Relaxed structures from a DFT study of a vacancy of N at the 180° domain wall on (21-30) in wurtzite AlN

They can include metastable forms and reference structures, such as a clean host or a free molecule. Learned potentials proposed many of the starting structures, and made any amorphous part.

The defect with the wall at one place (Al108N107, charge +1), relaxed in r2SCAN+rVV10:
215
Lattice="10.0516 0 0 0 8.0474 0 -0.0002 2.8696 26.946" pbc="T T T"
N 2.681 0.237 0.367
Al 4.583 0.247 0.38
N 7.707 0.236 0.367
Al 9.61 0.246 0.378
N 0.166 1.939 0.698
Al 2.07 1.928 0.709
N 5.194 1.939 0.701
Al 7.097 1.927 0.71
N 2.676 5.417 1.372
Al 4.586 5.418 1.385
N 7.703 5.417 1.372
Al 9.613 5.418 1.383
N 0.183 7.131 1.67
Al 2.058 7.126 1.669
N 5.208 7.131 1.671
Al 7.084 7.125 1.669
N 2.692 2.537 2.338
Al 4.574 2.535 2.339
N 7.718 2.537 2.339
Al 9.6 2.534 2.337
N 0.181 4.251 2.669
Al 2.062 4.257 2.668
N 5.206 4.252 2.67
Al 7.088 4.257 2.668
N 2.687 7.708 3.33
Al 4.577 7.709 3.338
N 7.713 7.708 3.33
Al 9.603 7.709 3.337
N 0.175 1.385 3.665
Al 2.067 1.383 3.669
N 5.201 1.385 3.666
Al 7.092 1.383 3.67
N 2.689 4.829 4.329
Al 4.578 4.828 4.333
N 7.715 4.829 4.329
Al 9.604 4.828 4.333
N 0.176 6.553 4.657
Al 2.068 6.555 4.658
N 5.202 6.554 4.657
Al 7.094 6.555 4.658
N 2.689 1.957 5.329
Al 4.581 1.956 5.329
N 7.715 1.957 5.329
Al 9.607 1.955 5.329
N 0.176 3.681 5.657
Al 2.066 3.682 5.654
N 5.202 3.681 5.657
Al 7.091 3.682 5.653
N 2.688 7.126 6.32
Al 4.579 7.128 6.317
N 7.714 7.126 6.32
Al 9.605 7.128 6.317
Al 2.064 0.802 6.649
Al 7.09 0.801 6.649
N 0.174 0.803 6.657
N 5.2 0.803 6.656
N 2.693 4.259 7.316
Al 4.575 4.253 7.318
N 7.719 4.259 7.316
Al 9.601 4.253 7.318
N 0.18 5.973 7.648
Al 2.061 5.976 7.648
N 5.205 5.973 7.647
Al 7.086 5.976 7.648
N 2.695 1.38 8.316
Al 4.571 1.385 8.318
N 7.721 1.38 8.315
Al 9.597 1.385 8.319
N 0.163 3.094 8.615
Al 2.073 3.093 8.603
N 5.19 3.094 8.614
Al 7.099 3.092 8.602
N 2.68 6.573 9.285
Al 4.583 6.584 9.276
N 7.706 6.572 9.285
Al 9.61 6.583 9.277
N 0.167 8.274 9.623
Al 2.07 8.264 9.609
N 5.194 8.274 9.619
Al 7.097 8.264 9.607
Al 0.264 3.693 10.36
N 2.165 3.684 10.364
Al 5.29 3.694 10.358
N 7.192 3.683 10.363
Al 2.778 5.375 10.689
N 4.681 5.386 10.695
Al 7.803 5.374 10.688
N 9.706 5.386 10.698
Al 0.263 8.864 11.369
N 2.171 8.863 11.37
Al 5.289 8.866 11.365
N 7.199 8.863 11.367
Al 2.793 2.524 11.649
Al 7.819 2.524 11.647
N 4.669 2.531 11.666
N 9.695 2.53 11.671
Al 0.281 5.982 12.319
N 2.161 5.985 12.334
Al 5.306 5.983 12.316
N 7.187 5.985 12.333
Al 7.817 7.704 12.649
Al 2.792 7.704 12.651
N 4.675 7.7 12.668
N 9.701 7.698 12.678
Al 0.282 3.109 13.319
N 2.17 3.107 13.326
Al 5.306 3.11 13.316
N 7.197 3.107 13.325
Al 2.795 4.829 13.646
Al 7.817 4.829 13.645
N 4.684 4.833 13.658
N 9.709 4.832 13.664
Al 0.285 8.28 14.322
N 2.171 8.276 14.33
Al 5.309 8.279 14.313
N 7.201 8.277 14.327
Al 2.796 1.956 14.641
Al 7.819 1.956 14.639
N 4.688 1.956 14.652
N 9.713 1.958 14.662
Al 0.293 5.402 15.304
N 2.177 5.405 15.318
Al 5.31 5.404 15.305
N 7.201 5.405 15.317
Al 2.803 7.126 15.637
Al 7.823 7.125 15.633
N 4.691 7.13 15.652
N 9.715 7.12 15.676
Al 0.292 2.531 16.307
N 2.177 2.531 16.316
Al 5.314 2.531 16.301
N 7.208 2.531 16.313
Al 2.805 4.255 16.631
N 4.694 4.256 16.645
Al 7.824 4.254 16.627
N 9.718 4.269 16.658
Al 0.306 7.716 17.296
N 2.178 7.699 17.317
Al 5.31 7.709 17.297
N 7.221 7.707 17.306
Al 2.808 9.435 17.637
N 4.697 9.428 17.638
Al 7.826 9.438 17.637
N 9.72 9.417 17.651
Al 0.306 4.823 18.298
N 2.178 4.843 18.302
Al 5.311 4.824 18.297
N 7.221 4.829 18.299
Al 2.822 6.556 18.633
N 4.712 6.556 18.633
Al 7.732 6.556 18.633
Al 0.3 10.015 19.297
N 2.183 10.009 19.295
Al 5.315 10.004 19.298
N 7.209 10.006 19.295
Al 2.808 3.683 19.635
N 4.696 3.683 19.624
Al 7.826 3.679 19.637
N 9.719 3.703 19.622
Al 0.307 7.14 20.309
N 2.177 7.128 20.279
Al 5.309 7.133 20.303
N 7.22 7.131 20.292
N 9.718 8.849 20.601
Al 2.806 8.862 20.628
N 4.694 8.854 20.622
Al 7.824 8.864 20.63
Al 0.295 4.253 21.295
N 2.179 4.255 21.283
Al 5.311 4.253 21.294
N 7.203 4.255 21.283
Al 2.803 5.975 21.628
N 4.692 5.981 21.614
Al 7.822 5.973 21.631
N 9.715 5.981 21.59
Al 0.285 9.426 22.293
N 2.174 9.425 22.277
Al 5.309 9.428 22.296
N 7.203 9.426 22.28
Al 2.799 3.104 22.619
N 4.687 3.106 22.609
Al 7.82 3.105 22.619
N 9.712 3.104 22.6
N 7.2 6.55 23.272
Al 0.284 6.555 23.281
N 2.171 6.55 23.269
Al 5.307 6.553 23.287
Al 2.796 8.273 23.615
N 4.685 8.275 23.608
Al 7.82 8.273 23.616
N 9.71 8.274 23.601
Al 0.281 3.675 24.281
N 2.162 3.681 24.264
Al 5.305 3.678 24.285
N 7.188 3.682 24.266
Al 2.794 5.398 24.614
N 4.675 5.397 24.599
Al 7.819 5.398 24.616
N 9.701 5.397 24.588
N 2.156 8.85 25.264
N 7.182 8.85 25.265
Al 0.281 8.856 25.283
Al 5.306 8.857 25.286
Al 2.777 10.563 25.568
N 4.686 10.565 25.566
Al 7.801 10.563 25.568
N 9.711 10.564 25.562
Al 0.265 6.006 26.239
N 2.167 5.995 26.235
Al 5.291 6.006 26.244
N 7.195 5.994 26.237
Al 2.777 7.687 26.573
N 4.679 7.697 26.57
Al 7.803 7.687 26.574
N 9.704 7.697 26.566

The defect with the wall at one place (Al108N107, charge +1), relaxed in r2SCAN+rVV10:
215
Lattice="10.0516 0 0 0 8.0474 0 -0.0002 2.8696 26.946" pbc="T T T"
N 2.699 0.236 0.376
Al 4.601 0.247 0.371
N 7.726 0.237 0.377
Al 9.627 0.247 0.374
N 0.185 1.939 0.711
Al 2.088 1.928 0.702
N 5.211 1.939 0.708
Al 7.114 1.928 0.702
N 2.692 5.416 1.381
Al 4.603 5.419 1.378
N 7.72 5.416 1.383
Al 9.628 5.417 1.383
N 0.197 7.131 1.684
Al 2.073 7.125 1.661
N 5.223 7.131 1.679
Al 7.099 7.125 1.662
N 2.704 2.538 2.346
Al 4.586 2.536 2.329
N 7.731 2.538 2.347
Al 9.611 2.535 2.332
N 0.191 4.252 2.692
Al 2.075 4.257 2.662
N 5.217 4.253 2.681
Al 7.1 4.257 2.664
N 2.696 7.707 3.338
Al 4.586 7.71 3.329
N 7.722 7.707 3.34
Al 9.611 7.709 3.333
N 0.183 1.385 3.677
Al 2.075 1.382 3.659
N 5.208 1.386 3.671
Al 7.097 1.382 3.659
N 2.692 4.83 4.34
Al 4.583 4.832 4.327
N 7.721 4.829 4.344
Al 9.607 4.833 4.335
N 0.18 6.558 4.676
Al 2.074 6.557 4.652
N 5.205 6.556 4.665
Al 7.097 6.557 4.654
N 2.692 1.958 5.331
Al 4.583 1.957 5.318
N 7.716 1.958 5.332
Al 9.6 1.955 5.317
Al 2.071 3.678 5.646
N 0.178 3.673 5.689
N 5.202 3.683 5.666
Al 7.09 3.679 5.65
N 2.685 7.132 6.326
Al 4.579 7.131 6.314
N 7.716 7.132 6.33
Al 9.601 7.131 6.32
Al 2.069 0.807 6.64
Al 7.088 0.808 6.644
N 0.176 0.822 6.671
N 5.199 0.809 6.658
N 2.673 4.26 7.319
Al 4.583 4.262 7.311
N 7.717 4.253 7.33
Al 9.587 4.27 7.308
N 0.174 5.97 7.664
Al 2.067 5.991 7.65
N 5.197 5.982 7.651
Al 7.085 5.989 7.65
N 2.672 1.383 8.312
Al 4.582 1.378 8.31
N 7.716 1.396 8.315
Al 9.587 1.375 8.311
Al 2.158 3.109 8.645
N 5.182 3.109 8.646
Al 7.071 3.11 8.646
N 2.685 6.56 9.308
Al 4.578 6.558 9.311
N 7.711 6.563 9.308
Al 9.594 6.568 9.31
N 0.175 8.303 9.634
Al 2.068 8.28 9.65
N 5.197 8.284 9.637
Al 7.085 8.284 9.647
N 2.673 3.684 10.304
Al 4.583 3.686 10.315
N 7.716 3.682 10.292
Al 9.587 3.693 10.322
N 0.175 5.402 10.614
Al 2.069 5.417 10.642
N 5.199 5.407 10.634
Al 7.087 5.415 10.64
N 2.69 8.856 11.295
Al 4.582 8.854 11.306
N 7.714 8.856 11.295
Al 9.598 8.853 11.308
N 0.178 2.534 11.602
Al 2.07 2.526 11.643
N 5.201 2.534 11.627
Al 7.089 2.528 11.64
N 2.69 5.98 12.292
Al 4.584 5.981 12.308
N 7.719 5.979 12.29
Al 9.607 5.979 12.305
N 0.181 7.704 12.612
Al 2.072 7.706 12.631
N 5.206 7.707 12.621
Al 7.093 7.705 12.631
N 2.693 3.103 13.284
Al 4.585 3.107 13.3
N 7.721 3.103 13.281
Al 9.609 3.108 13.294
N 0.182 4.827 13.613
Al 2.073 4.826 13.628
N 5.207 4.828 13.621
Al 7.096 4.826 13.627
N 2.704 8.283 14.278
Al 4.586 8.278 14.297
N 7.73 8.282 14.277
Al 9.611 8.276 14.293
N 0.191 1.95 14.601
Al 2.073 1.952 14.628
N 5.217 1.951 14.611
Al 7.098 1.952 14.627
N 2.709 5.403 15.277
Al 4.585 5.41 15.298
N 7.735 5.404 15.276
Al 9.611 5.409 15.295
N 0.181 7.118 15.574
Al 2.09 7.116 15.58
N 5.206 7.119 15.578
Al 7.115 7.116 15.58
N 2.697 2.548 16.249
N 7.725 2.549 16.247
Al 4.6 2.56 16.256
Al 9.627 2.559 16.251
Al 2.088 4.24 16.586
Al 7.114 4.24 16.586
N 0.187 4.25 16.578
N 5.213 4.251 16.582
Al 0.281 7.716 17.336
N 2.184 7.706 17.326
Al 5.308 7.717 17.338
N 7.21 7.707 17.326
Al 2.794 9.397 17.668
N 4.698 9.409 17.66
Al 7.821 9.398 17.667
N 9.725 9.409 17.656
Al 0.278 4.841 18.341
N 2.188 4.84 18.33
Al 5.305 4.841 18.343
N 7.215 4.84 18.33
Al 2.807 6.548 18.627
Al 7.833 6.549 18.627
N 4.683 6.554 18.63
N 9.709 6.553 18.628
Al 0.292 10.005 19.296
N 2.173 10.008 19.297
Al 5.318 10.005 19.297
N 7.199 10.008 19.297
Al 2.803 3.68 19.627
N 4.685 3.675 19.629
Al 7.829 3.68 19.627
N 9.711 3.674 19.628
Al 0.288 7.132 20.296
N 2.178 7.131 20.288
Al 5.314 7.132 20.297
N 7.204 7.131 20.288
Al 2.799 8.853 20.628
N 4.69 8.855 20.624
Al 7.825 8.853 20.628
N 9.716 8.855 20.624
Al 0.287 4.251 21.291
N 2.177 4.252 21.287
Al 5.313 4.251 21.292
N 7.202 4.252 21.287
Al 2.797 5.978 21.616
N 4.69 5.977 21.616
Al 7.823 5.978 21.617
N 9.716 5.976 21.616
Al 0.284 9.426 22.288
N 2.177 9.427 22.288
Al 5.31 9.426 22.288
N 7.203 9.427 22.288
Al 2.8 3.105 22.612
N 4.69 3.104 22.616
Al 7.826 3.105 22.613
N 9.715 3.104 22.616
N 2.178 6.549 23.279
N 7.203 6.549 23.279
Al 0.286 6.551 23.276
Al 5.312 6.551 23.276
Al 2.801 8.272 23.608
N 4.691 8.273 23.615
Al 7.827 8.272 23.608
N 9.717 8.273 23.616
Al 0.29 3.676 24.277
N 2.172 3.682 24.275
Al 5.316 3.676 24.277
N 7.198 3.682 24.275
Al 2.805 5.399 24.607
N 4.686 5.396 24.606
Al 7.831 5.399 24.607
N 9.712 5.396 24.607
Al 0.294 8.855 25.278
N 2.17 8.85 25.274
Al 5.32 8.855 25.277
N 7.196 8.85 25.275
Al 2.792 10.563 25.561
N 4.701 10.564 25.573
Al 7.818 10.563 25.562
N 9.728 10.564 25.574
Al 0.282 6.006 26.237
N 2.185 5.995 26.244
Al 5.308 6.007 26.235
N 7.212 5.996 26.245
Al 2.795 7.687 26.567
N 4.697 7.697 26.578
Al 7.821 7.687 26.569
N 9.724 7.697 26.582

The defect with the wall at one place (Al108N107, charge +1), relaxed in r2SCAN+rVV10:
215
Lattice="10.0516 0 0 0 8.0474 0 -0.0002 2.8696 26.946" pbc="T T T"
N 2.687 0.237 0.371
Al 4.589 0.247 0.374
N 7.713 0.237 0.371
Al 9.615 0.246 0.374
N 0.173 1.938 0.704
Al 2.076 1.928 0.706
N 5.199 1.938 0.704
Al 7.102 1.928 0.706
N 2.683 5.418 1.376
Al 4.592 5.418 1.38
N 7.709 5.418 1.376
Al 9.618 5.418 1.38
N 0.188 7.131 1.675
Al 2.064 7.126 1.665
N 5.214 7.131 1.674
Al 7.09 7.126 1.665
N 2.697 2.538 2.343
Al 4.579 2.535 2.334
N 7.723 2.538 2.342
Al 9.605 2.535 2.335
N 0.186 4.252 2.675
Al 2.067 4.258 2.664
N 5.211 4.252 2.673
Al 7.093 4.258 2.664
N 2.692 7.708 3.334
Al 4.582 7.71 3.333
N 7.718 7.708 3.334
Al 9.608 7.709 3.335
N 0.18 1.385 3.671
Al 2.071 1.383 3.665
N 5.205 1.385 3.669
Al 7.096 1.383 3.665
N 2.693 4.83 4.332
Al 4.582 4.829 4.328
N 7.719 4.83 4.332
Al 9.608 4.829 4.33
N 0.18 6.554 4.664
Al 2.072 6.556 4.654
N 5.206 6.554 4.66
Al 7.098 6.555 4.654
N 2.692 1.958 5.333
Al 4.584 1.957 5.324
N 7.718 1.958 5.332
Al 9.61 1.956 5.326
Al 2.069 3.684 5.649
Al 7.094 3.683 5.648
N 0.179 3.682 5.663
N 5.205 3.682 5.66
N 2.691 7.127 6.325
Al 4.582 7.129 6.312
N 7.718 7.126 6.325
Al 9.608 7.128 6.316
Al 2.068 0.802 6.645
Al 7.092 0.802 6.643
N 0.178 0.803 6.663
N 5.203 0.804 6.659
N 2.696 4.262 7.319
Al 4.578 4.256 7.313
N 7.722 4.26 7.318
Al 9.603 4.254 7.316
Al 2.064 5.978 7.646
Al 7.089 5.976 7.643
N 0.182 5.974 7.66
N 5.208 5.975 7.65
N 2.697 1.381 8.319
Al 4.574 1.386 8.313
N 7.724 1.38 8.316
Al 9.598 1.386 8.315
N 0.165 3.095 8.621
Al 2.077 3.094 8.597
N 5.19 3.096 8.615
Al 7.099 3.092 8.595
N 2.681 6.575 9.291
Al 4.586 6.589 9.272
N 7.713 6.57 9.29
Al 9.612 6.588 9.281
N 0.167 8.279 9.632
Al 2.073 8.268 9.608
N 5.199 8.277 9.62
Al 7.1 8.264 9.602
Al 0.276 3.694 10.356
N 2.171 3.686 10.364
Al 5.293 3.695 10.354
N 7.196 3.682 10.362
Al 2.789 5.373 10.684
N 4.689 5.39 10.695
Al 7.802 5.371 10.682
N 9.705 5.378 10.722
Al 0.271 8.871 11.372
N 2.174 8.868 11.372
Al 5.297 8.868 11.363
N 7.211 8.864 11.365
Al 2.801 2.528 11.645
Al 7.823 2.525 11.64
N 4.676 2.534 11.667
N 9.701 2.549 11.683
Al 0.306 6.004 12.305
N 2.167 5.984 12.338
Al 5.305 5.99 12.315
N 7.204 5.989 12.33
Al 2.804 7.715 12.657
N 4.683 7.703 12.664
Al 7.821 7.715 12.657
N 9.706 7.691 12.678
Al 0.3 3.11 13.326
N 2.173 3.123 13.323
Al 5.305 3.106 13.322
N 7.215 3.107 13.319
Al 2.816 4.835 13.655
N 4.705 4.836 13.654
Al 7.724 4.833 13.654
Al 0.296 8.291 14.324
N 2.178 8.285 14.319
Al 5.311 8.281 14.324
N 7.203 8.281 14.319
N 4.692 1.96 14.645
N 9.715 1.979 14.643
Al 2.802 1.961 14.654
Al 7.82 1.956 14.657
Al 0.302 5.414 15.329
N 2.174 5.406 15.301
Al 5.305 5.409 15.324
N 7.216 5.408 15.314
N 4.691 7.13 15.644
N 9.714 7.124 15.624
Al 2.802 7.139 15.65
Al 7.821 7.14 15.652
Al 0.293 2.529 16.318
N 2.178 2.532 16.306
Al 5.309 2.531 16.317
N 7.201 2.532 16.306
Al 2.801 4.252 16.649
N 4.69 4.258 16.636
N 9.713 4.257 16.612
Al 7.821 4.249 16.652
Al 0.286 7.702 17.312
N 2.173 7.702 17.299
Al 5.309 7.705 17.315
N 7.202 7.703 17.301
Al 2.798 9.427 17.645
N 4.687 9.428 17.633
Al 7.818 9.428 17.645
N 9.711 9.426 17.624
Al 0.284 4.832 18.304
N 2.171 4.83 18.291
Al 5.308 4.83 18.31
N 7.2 4.83 18.294
Al 2.796 6.554 18.639
N 4.685 6.554 18.629
Al 7.819 6.554 18.64
N 9.71 6.552 18.622
Al 0.28 9.999 19.301
N 2.17 10.001 19.291
Al 5.305 10.002 19.305
N 7.196 10.002 19.293
Al 2.792 3.678 19.632
N 4.682 3.679 19.622
Al 7.817 3.678 19.634
N 9.708 3.678 19.612
Al 0.278 7.127 20.297
N 2.168 7.128 20.287
Al 5.304 7.128 20.3
N 7.195 7.128 20.288
Al 2.791 8.852 20.63
N 4.681 8.852 20.621
Al 7.816 8.852 20.631
N 9.707 8.851 20.617
Al 0.276 4.252 21.287
N 2.166 4.253 21.28
Al 5.302 4.253 21.292
N 7.193 4.254 21.282
Al 2.789 5.977 21.623
N 4.68 5.977 21.616
Al 7.815 5.977 21.624
N 9.705 5.976 21.612
Al 0.275 9.425 22.289
N 2.167 9.427 22.282
Al 5.3 9.426 22.291
N 7.192 9.427 22.283
Al 2.79 3.105 22.614
N 4.679 3.105 22.61
Al 7.815 3.104 22.615
N 9.705 3.104 22.606
N 2.166 6.549 23.276
N 7.192 6.549 23.276
Al 0.275 6.55 23.279
Al 5.301 6.551 23.282
Al 2.79 8.272 23.611
N 4.68 8.274 23.611
Al 7.816 8.272 23.612
N 9.705 8.273 23.609
Al 0.278 3.676 24.277
N 2.16 3.682 24.268
Al 5.304 3.677 24.279
N 7.186 3.682 24.269
Al 2.793 5.399 24.611
N 4.674 5.396 24.603
Al 7.819 5.399 24.611
N 9.7 5.396 24.601
Al 0.282 8.855 25.279
N 2.157 8.851 25.269
Al 5.308 8.856 25.28
N 7.183 8.851 25.269
Al 2.778 10.563 25.564
N 4.688 10.564 25.568
Al 7.804 10.563 25.564
N 9.714 10.564 25.567
Al 0.269 6.006 26.239
N 2.172 5.995 26.24
Al 5.295 6.006 26.239
N 7.198 5.995 26.24
Al 2.782 7.688 26.57
N 4.684 7.697 26.572
Al 7.808 7.688 26.57
N 9.71 7.697 26.572

The defect with the wall at one place (Al108N107, charge +1), relaxed in r2SCAN+rVV10:
215
Lattice="10.0516 0 0 0 8.0474 0 -0.0002 2.8696 26.946" pbc="T T T"
N 2.687 0.237 0.372
Al 4.59 0.247 0.375
N 7.714 0.237 0.371
Al 9.616 0.246 0.375
N 0.174 1.939 0.703
Al 2.077 1.929 0.706
N 5.2 1.939 0.703
Al 7.103 1.928 0.705
N 2.683 5.417 1.376
Al 4.593 5.418 1.381
N 7.709 5.417 1.376
Al 9.619 5.418 1.381
N 0.188 7.131 1.675
Al 2.064 7.126 1.666
N 5.214 7.131 1.675
Al 7.09 7.126 1.665
N 2.698 2.538 2.341
Al 4.579 2.536 2.333
N 7.724 2.538 2.341
Al 9.605 2.535 2.333
N 0.186 4.252 2.675
Al 2.068 4.258 2.666
N 5.211 4.252 2.675
Al 7.094 4.258 2.665
N 2.692 7.708 3.335
Al 4.582 7.709 3.334
N 7.718 7.708 3.333
Al 9.608 7.709 3.335
N 0.18 1.385 3.667
Al 2.071 1.383 3.663
N 5.206 1.385 3.666
Al 7.096 1.383 3.662
N 2.693 4.83 4.335
Al 4.582 4.83 4.33
N 7.719 4.83 4.333
Al 9.608 4.83 4.33
N 0.179 6.554 4.666
Al 2.072 6.556 4.657
N 5.205 6.555 4.663
Al 7.098 6.556 4.654
N 2.692 1.958 5.329
Al 4.583 1.956 5.32
N 7.719 1.958 5.326
Al 9.609 1.956 5.321
N 0.18 3.68 5.663
Al 2.07 3.682 5.654
N 5.205 3.68 5.661
Al 7.096 3.681 5.651
N 2.69 7.129 6.33
Al 4.583 7.129 6.318
N 7.717 7.129 6.325
Al 9.61 7.128 6.322
Al 2.068 0.808 6.644
Al 7.093 0.807 6.64
N 0.178 0.807 6.657
N 5.204 0.808 6.654
N 2.69 4.253 7.324
Al 4.58 4.255 7.309
N 7.716 4.253 7.32
Al 9.606 4.255 7.311
Al 2.067 5.976 7.644
Al 7.09 5.976 7.635
N 0.176 5.977 7.666
N 5.2 5.978 7.657
N 2.693 1.385 8.316
Al 4.576 1.38 8.307
N 7.721 1.385 8.31
Al 9.602 1.379 8.309
N 0.182 3.099 8.649
Al 2.064 3.103 8.642
N 5.205 3.1 8.646
Al 7.085 3.099 8.634
N 2.692 6.553 9.324
Al 4.571 6.561 9.31
N 7.722 6.555 9.309
Al 9.594 6.563 9.316
N 0.16 8.271 9.621
Al 2.074 8.269 9.598
N 5.189 8.269 9.611
Al 7.098 8.267 9.589
N 2.681 3.701 10.287
Al 4.587 3.712 10.269
N 7.707 3.693 10.277
Al 9.605 3.708 10.263
N 0.156 5.396 10.639
Al 2.066 5.388 10.608
N 5.202 5.404 10.617
Al 7.1 5.386 10.584
Al 0.27 8.868 11.36
N 2.166 8.86 11.366
Al 5.293 8.868 11.351
N 7.199 8.856 11.355
Al 2.785 2.502 11.683
N 4.688 2.515 11.692
Al 7.802 2.499 11.675
N 9.708 2.527 11.704
N 7.234 5.988 12.348
Al 0.259 5.989 12.377
N 2.157 5.987 12.379
Al 5.297 5.996 12.356
Al 7.823 7.71 12.648
Al 2.797 7.703 12.651
N 4.675 7.702 12.659
N 9.698 7.698 12.676
Al 0.3 3.102 13.314
N 2.163 3.127 13.329
Al 5.308 3.106 13.317
N 7.209 3.112 13.324
Al 7.747 4.832 13.647
Al 2.815 4.836 13.652
N 4.697 4.83 13.656
Al 0.296 8.3 14.32
N 2.178 8.29 14.316
Al 5.31 8.286 14.319
N 7.202 8.285 14.312
N 4.692 1.963 14.648
N 9.713 1.987 14.646
Al 2.804 1.962 14.659
Al 7.819 1.956 14.66
Al 0.314 5.424 15.35
N 2.178 5.404 15.306
Al 5.311 5.408 15.324
N 7.223 5.405 15.308
Al 2.804 7.141 15.646
N 4.694 7.13 15.64
Al 7.82 7.141 15.645
N 9.715 7.13 15.621
Al 0.295 2.532 16.319
N 2.179 2.534 16.308
Al 5.311 2.531 16.317
N 7.202 2.533 16.307
N 4.694 4.259 16.637
N 9.715 4.26 16.615
Al 2.806 4.253 16.652
Al 7.822 4.251 16.651
Al 0.288 7.707 17.312
N 2.175 7.703 17.296
Al 5.311 7.705 17.312
N 7.204 7.703 17.297
Al 2.8 9.427 17.645
N 4.689 9.428 17.633
Al 7.82 9.428 17.645
N 9.713 9.428 17.625
Al 0.287 4.833 18.308
N 2.173 4.831 18.293
Al 5.311 4.832 18.31
N 7.202 4.831 18.294
Al 2.798 6.555 18.639
N 4.687 6.555 18.627
Al 7.821 6.555 18.639
N 9.712 6.554 18.62
Al 0.282 10.001 19.302
N 2.171 10.002 19.291
Al 5.307 10.002 19.305
N 7.198 10.002 19.292
Al 2.794 3.679 19.633
N 4.684 3.68 19.622
Al 7.818 3.679 19.633
N 9.71 3.679 19.613
Al 0.28 7.129 20.296
N 2.17 7.129 20.286
Al 5.305 7.129 20.299
N 7.197 7.129 20.286
Al 2.792 8.853 20.631
N 4.683 8.853 20.621
Al 7.817 8.853 20.631
N 9.708 8.852 20.617
Al 0.278 4.253 21.288
N 2.168 4.254 21.28
Al 5.304 4.254 21.292
N 7.195 4.254 21.281
Al 2.791 5.978 21.623
N 4.681 5.978 21.614
Al 7.816 5.978 21.623
N 9.707 5.977 21.611
Al 0.276 9.426 22.29
N 2.168 9.427 22.282
Al 5.301 9.427 22.292
N 7.194 9.427 22.282
Al 2.791 3.105 22.615
N 4.68 3.105 22.61
Al 7.816 3.105 22.615
N 9.706 3.105 22.607
N 2.167 6.55 23.275
N 7.193 6.55 23.275
Al 0.276 6.551 23.279
Al 5.302 6.552 23.281
Al 2.791 8.273 23.612
N 4.681 8.274 23.611
Al 7.817 8.273 23.612
N 9.706 8.274 23.609
Al 0.279 3.677 24.278
N 2.161 3.683 24.268
Al 5.304 3.677 24.28
N 7.187 3.683 24.268
Al 2.793 5.399 24.611
N 4.674 5.397 24.602
Al 7.819 5.399 24.611
N 9.7 5.396 24.6
Al 0.282 8.856 25.28
N 2.158 8.851 25.269
Al 5.308 8.856 25.281
N 7.184 8.851 25.269
Al 2.779 10.564 25.564
N 4.689 10.565 25.568
Al 7.805 10.564 25.564
N 9.715 10.565 25.567
Al 0.269 6.006 26.238
N 2.172 5.996 26.239
Al 5.295 6.006 26.239
N 7.198 5.996 26.239
Al 2.782 7.688 26.57
N 4.684 7.698 26.573
Al 7.808 7.688 26.57
N 9.71 7.697 26.572
